Relaxed structures: GaSb/In0.3125Ga0.6875As0.4375Sb0.5625 on GaSb(001)

Each layer is strained to the substrate's lattice, and an alloy is one quasirandom cell.

A superlattice of the two layers (As11Ga39In9Sb37), relaxed in r2SCAN:
96
Lattice="8.6394 0 0 0 8.6394 0 0 0 36.2426" pbc="T T T"
Ga 4.335 0.023 0.795
Ga 8.613 0.105 0.811
Ga 8.586 4.209 0.784
Ga 4.365 4.291 0.782
Sb 2.158 0.041 2.299
Sb 6.472 0.014 2.344
Sb 2.156 4.277 2.259
Sb 6.476 4.299 2.355
Ga 2.15 6.468 3.769
Ga 6.483 6.48 3.842
Ga 2.177 2.171 3.851
Ga 6.461 2.153 3.878
Sb 0.014 6.476 5.343
Sb 4.3 6.476 5.336
Sb 0.006 2.161 5.361
Sb 4.312 2.161 5.396
Ga 0.005 4.322 6.877
Ga 4.315 4.332 6.891
Ga 0.007 8.635 6.871
Ga 4.313 8.625 6.888
Sb 2.156 4.322 8.409
Sb 6.485 4.324 8.401
Sb 2.154 8.634 8.407
Sb 6.487 8.633 8.399
Ga 2.155 2.157 9.925
Ga 6.488 2.16 9.925
Ga 2.154 6.479 9.927
Ga 6.49 6.477 9.928
Sb 4.318 2.155 11.438
Sb 4.32 6.482 11.432
Sb 0.006 2.164 11.465
Sb 0.005 6.474 11.456
Ga 4.311 4.323 12.946
Ga 0.016 4.326 12.998
Ga 0.004 8.631 12.976
Ga 4.323 8.635 12.961
Sb 2.19 4.336 14.522
Sb 6.459 4.326 14.467
Sb 2.171 8.623 14.493
Sb 6.478 8.633 14.485
Ga 2.187 2.142 16.003
Ga 6.476 2.17 15.979
Ga 6.455 6.469 16.005
Ga 2.195 6.499 16.075
Sb 4.344 2.136 17.53
Sb 0 2.201 17.47
Sb 8.612 6.442 17.514
Sb 4.364 6.51 17.624
Ga 8.631 4.304 19.021
Ga 4.336 4.278 19.054
In 8.536 0.024 19.207
Ga 4.433 0.055 19.169
Sb 2.149 4.292 20.525
Sb 6.497 4.216 20.562
Sb 2.271 0.012 20.676
As 6.371 0.131 20.718
In 6.413 6.533 22.116
Ga 6.458 2.132 22.212
In 2.243 6.42 22.299
In 2.132 2.201 22.365
As 8.47 2.147 23.749
As 4.451 2.257 23.674
As 4.395 6.365 23.768
Sb 8.58 6.494 23.862
In 4.424 0.015 25.109
Ga 4.456 4.286 25.106
Ga 8.501 0.136 25.239
Ga 8.489 4.188 25.208
Sb 2.197 4.268 26.562
As 6.431 4.281 26.6
Sb 2.094 0.049 26.658
As 6.523 0.034 26.695
Ga 6.474 6.45 27.913
Ga 6.397 2.187 28.011
Ga 2.16 6.459 28.074
Ga 2.289 2.179 28.177
As 4.392 2.149 29.504
Sb 8.612 2.244 29.481
Sb 8.577 6.402 29.503
Sb 4.381 6.502 29.533
Ga 4.373 4.194 30.908
Ga 4.446 0.143 31.001
In 8.494 0.023 31.138
Ga 8.589 4.306 31.067
Sb 2.206 4.273 32.422
Sb 2.286 0.035 32.502
As 6.327 0.149 32.633
Sb 6.427 4.212 32.564
In 2.317 6.451 34.13
In 6.327 6.572 34.062
Ga 6.426 2.104 34.183
In 2.167 2.174 34.248
As 8.512 2.139 35.615
Sb 8.622 6.492 35.644
As 4.415 2.153 35.676
As 4.345 6.482 35.774
